Relaxed crystal structures

Mo2AsP3 (Cm), relaxed in r2SCAN:
{"group": "Cm", "cell": {"a": 11.361, "b": 3.182, "c": 5.079, "beta": 90.8}, "sites": [["Mo", "2a", 0, 0, 0], ["Mo", "2a", 0.1818, 0, 0.5093], ["As", "2a", 0.388, 0, 0.3082], ["P", "2a", 0.5253, 0, 0.6345], ["P", "2a", 0.6588, 0, 0.1267], ["P", "2a", 0.789, 0, 0.8123]]}

Mo2NiP (C2/m), relaxed in r2SCAN:
{"group": "C2/m", "cell": {"a": 11.261, "b": 8.484, "c": 4.767, "beta": 113.73}, "sites": [["Mo", "4e", 0.25, 0.25, 0], ["Mo", "4g", 0, 0.1607, 0], ["Mo", "4i", 0.1345, 0, 0.6303], ["Mo", "4i", 0.4211, 0, 0.1433], ["Ni", "8j", 0.1597, 0.3512, 0.4077], ["P", "4h", 0, 0.2529, 0.5], ["P", "4i", 0.2039, 0, 0.2078]]}

MoFeP (Pnma), relaxed in PBEsol:
{"group": "Pnma", "cell": {"a": 5.838, "b": 3.636, "c": 6.656}, "sites": [["Mo", "4c", 0.0268, 0.25, 0.1734], ["Fe", "4c", 0.1402, 0.25, 0.5624], ["P", "4c", 0.2699, 0.25, 0.8794]]}
